Relaxed structures: P2/c InNbO4(010) on C2/c Nb2O5(111)

2 cells of InNbO4(010) on 1 of Nb2O5(111), with [101] along [1-10]; the film is strained by +3.5% and −2.5% in the plane and −0.7% along its normal. The learned potential PET-MAD placed the film on the substrate, for up to three pairs of terminations. DFT then relaxed up to 6 Å on each side of the interface, with the rest of the substrate held and the rest of the film rigid, and the same atoms of each slab alone.

The interface (16 In, 40 Nb and 124 O atoms), relaxed in r2SCAN+rVV10:
180
Lattice="6.8332 0 0 -0.3883 7.3682 0 0 0 56" pbc="T T F"
O -0.254 6.371 6.857
O 2.692 7.025 6.999
O 6.514 2.395 7.301
O 1.671 4.183 7.432
O 4.66 4.442 7.608
Nb -0.199 4.576 7.667
Nb 6.727 0.646 7.848
O 3.405 2.09 8.292
Nb 3.293 0.105 8.637
Nb 3.178 3.858 8.593
O 5.26 0.157 8.804
O 1.313 0.682 9.038
O -0.064 5.028 9.358
O 2.535 5.734 9.542
O 1.753 3.264 10.195
O 4.32 3.903 10.331
O 3.353 1.001 10.821
Nb 1.397 1.613 11.112
O 6.299 1.596 11.059
Nb 1.265 5.206 11.108
O 0.848 6.925 11.419
O 4.806 6.37 11.63
Nb 4.864 0.742 11.993
O -0.214 4.363 11.999
Nb 4.718 4.37 12.028
O 2.693 5.004 12.364
O 1.722 2.103 12.791
O 4.289 2.685 12.918
O 3.504 0.209 13.539
O 6.071 0.791 13.666
O 4.711 5.258 14.093
O 0.795 5.88 14.385
Nb 2.707 5.877 14.394
Nb 2.931 2.139 14.451
O 2.591 3.87 14.818
O 6.547 3.267 14.944
Nb 6.207 4.998 15.312
O 1.51 1.257 15.378
Nb 6.431 1.26 15.369
O 4.427 1.879 15.669
O 3.067 6.347 16.096
O 5.634 6.928 16.224
O 4.849 4.453 16.844
O 0.583 5.034 16.972
O 6.445 2.133 17.399
O 2.529 2.755 17.69
Nb 4.441 2.752 17.699
Nb 4.277 6.382 17.756
O 4.325 0.746 18.124
O 1.448 0.142 18.25
Nb 1.108 1.874 18.617
Nb 0.943 5.504 18.674
O 2.856 5.501 18.683
O 5.773 6.123 18.975
O 4.801 3.222 19.402
O 0.535 3.803 19.529
O 6.583 1.328 20.15
O 2.317 1.909 20.277
O 0.957 6.376 20.704
O 3.868 6.979 20.995
Nb 5.757 6.988 20.97
Nb 6.042 3.26 21.072
O 5.665 4.98 21.437
O 2.782 4.405 21.518
Nb 2.722 2.338 21.98
O 4.643 2.346 21.973
Nb 2.426 6.1 21.959
O 0.692 3.034 22.357
O 6.457 0.056 22.716
O 2.25 0.703 22.806
O 1.039 5.538 23.488
O 3.639 6.246 23.619
O 2.876 3.344 23.834
Nb 0.713 0.064 24.378
Nb 0.775 3.779 24.358
O 5.755 3.872 24.633
O 0.682 1.863 24.695
O 4.324 1.528 25.246
Nb 3.712 6.91 25.312
Nb 3.979 3.38 25.367
O 1.834 7.074 25.459
O 5.793 7.03 25.574
O 1.864 3.901 25.925
O 4.167 5.208 26.167
O 3.826 2.875 27.41
O 6.594 3.208 27.477
O 3.388 7.169 27.537
O 0.511 6.283 27.653
In 5.347 6.519 27.95
In 1.77 3.196 27.981
Nb 5.286 2.909 28.696
Nb 1.904 6.827 28.681
O 1.762 1.325 29.025
O 5.762 1.041 29.092
O 2.242 4.856 29.122
O 5.04 4.868 29.181
O -0.042 3.084 30.245
O 3.945 2.921 30.322
O 0.438 6.682 30.323
O 3.195 6.79 30.34
Nb 0.351 1.169 30.708
Nb 3.583 4.859 30.723
In 3.765 1.178 31.541
In 0.159 4.863 31.456
O 5.809 0.794 31.916
O 1.73 1.602 31.905
O 2.187 4.461 31.915
O 4.974 5.275 31.922
O 3.989 2.625 33.234
O -0.06 3.43 33.237
O 0.378 6.309 33.234
O 3.162 7.114 33.237
In 1.964 3.024 33.649
In 5.187 6.708 33.649
Nb 5.38 3.026 34.435
Nb 1.769 6.71 34.435
O 1.757 1.256 34.849
O 4.979 4.94 34.849
O 5.781 1.11 34.851
O 2.17 4.794 34.851
O 3.976 2.954 36.035
O -0.048 3.098 36.033
O 0.365 6.638 36.035
O 3.175 6.782 36.033
Nb 0.352 1.184 36.449
Nb 3.575 4.868 36.449
In 3.77 1.183 37.235
In 0.159 4.868 37.235
O 1.746 1.587 37.648
O 4.968 5.271 37.648
O 5.795 0.782 37.651
O 2.185 4.466 37.651
O 3.989 2.625 38.98
O -0.06 3.43 38.983
O 0.378 6.309 38.98
O 3.162 7.114 38.983
In 1.964 3.024 39.395
In 5.187 6.708 39.395
Nb 5.38 3.026 40.181
Nb 1.769 6.71 40.181
O 5.781 1.11 40.597
O 1.757 1.256 40.595
O 2.17 4.794 40.597
O 4.979 4.94 40.595
O 3.976 2.954 41.781
O -0.048 3.098 41.779
O 0.365 6.638 41.781
O 3.175 6.782 41.779
Nb 0.352 1.184 42.195
Nb 3.575 4.868 42.195
In 3.77 1.183 42.981
In 0.159 4.868 42.981
O 5.795 0.782 43.396
O 1.746 1.587 43.394
O 2.185 4.466 43.396
O 4.968 5.271 43.394
O 3.992 2.63 44.693
O -0.063 3.421 44.694
O 0.381 6.314 44.693
O 3.16 7.105 44.694
In 1.965 3.025 45.153
In 5.187 6.709 45.153
Nb 5.38 3.028 45.875
Nb 1.77 6.712 45.875
O 5.745 1.123 46.338
O 1.795 1.243 46.338
O 2.134 4.808 46.338
O 5.017 4.927 46.338
O 3.922 2.995 47.484
O -0.002 3.056 47.482
O 0.311 6.679 47.484
O 3.22 6.74 47.482
Nb 0.343 1.182 48.036
Nb 3.566 4.866 48.036
In 3.758 1.185 48.436
In 0.147 4.869 48.436
O 5.697 1.017 49.139
O 1.825 1.35 49.14
O 2.086 4.701 49.139
O 5.047 5.034 49.14

The strained slab of P2/c InNbO4(010) alone (16 In, 16 Nb and 64 O atoms), relaxed in r2SCAN+rVV10:
96
Lattice="6.8332 0 0 -0.3883 7.3682 0 0 0 35.84" pbc="T T F"
O 3.89 2.857 7.097
O 0.013 3.189 7.096
O 0.282 6.541 7.096
O 3.238 6.873 7.097
In 1.951 3.024 7.797
In 5.177 6.707 7.797
Nb 5.368 3.022 8.199
Nb 1.76 6.707 8.199
O 5.713 1.147 8.761
O 1.806 1.214 8.76
O 2.102 4.832 8.761
O 5.028 4.898 8.76
O 3.926 2.964 9.89
O -0.016 3.082 9.889
O 0.314 6.648 9.889
O 3.206 6.766 9.89
Nb 0.343 1.181 10.357
Nb 3.566 4.865 10.357
In 3.76 1.181 11.079
In 0.15 4.865 11.078
O 5.787 0.788 11.542
O 1.733 1.574 11.541
O 2.176 4.472 11.542
O 4.956 5.259 11.541
O 3.981 2.622 12.84
O -0.068 3.427 12.842
O 0.371 6.306 12.84
O 3.154 7.111 12.842
In 1.956 3.021 13.254
In 5.179 6.705 13.254
Nb 5.372 3.022 14.04
Nb 1.762 6.707 14.04
O 5.773 1.107 14.456
O 1.749 1.253 14.455
O 2.162 4.791 14.456
O 4.971 4.937 14.455
O 3.968 2.951 15.64
O -0.056 3.095 15.639
O 0.357 6.635 15.64
O 3.167 6.779 15.639
Nb 0.344 1.181 16.055
Nb 3.567 4.865 16.055
In 3.762 1.18 16.84
In 0.152 4.865 16.84
O 5.788 0.779 17.256
O 1.738 1.584 17.253
O 2.177 4.463 17.256
O 4.961 5.268 17.253
O 3.981 2.622 18.585
O -0.068 3.427 18.588
O 0.371 6.306 18.585
O 3.154 7.111 18.588
In 1.956 3.021 19
In 5.179 6.705 19
Nb 5.372 3.022 19.786
Nb 1.762 6.707 19.786
O 5.773 1.107 20.202
O 1.749 1.253 20.2
O 2.162 4.791 20.202
O 4.971 4.937 20.2
O 3.968 2.951 21.386
O -0.056 3.095 21.384
O 0.357 6.635 21.386
O 3.167 6.779 21.384
Nb 0.344 1.181 21.8
Nb 3.567 4.865 21.8
In 3.762 1.18 22.586
In 0.152 4.865 22.586
O 5.788 0.779 23.001
O 1.738 1.584 22.999
O 2.177 4.463 23.001
O 4.961 5.268 22.999
O 3.984 2.627 24.298
O -0.07 3.418 24.3
O 0.373 6.311 24.298
O 3.152 7.102 24.3
In 1.957 3.022 24.758
In 5.18 6.706 24.758
Nb 5.373 3.025 25.48
Nb 1.762 6.709 25.48
O 5.737 1.121 25.943
O 1.787 1.24 25.943
O 2.127 4.805 25.943
O 5.01 4.924 25.943
O 3.914 2.992 27.089
O -0.01 3.053 27.087
O 0.304 6.676 27.089
O 3.213 6.737 27.087
Nb 0.335 1.179 27.641
Nb 3.558 4.863 27.641
In 3.751 1.181 28.041
In 0.14 4.866 28.041
O 5.689 1.014 28.744
O 1.817 1.347 28.745
O 2.078 4.698 28.744
O 5.039 5.031 28.745
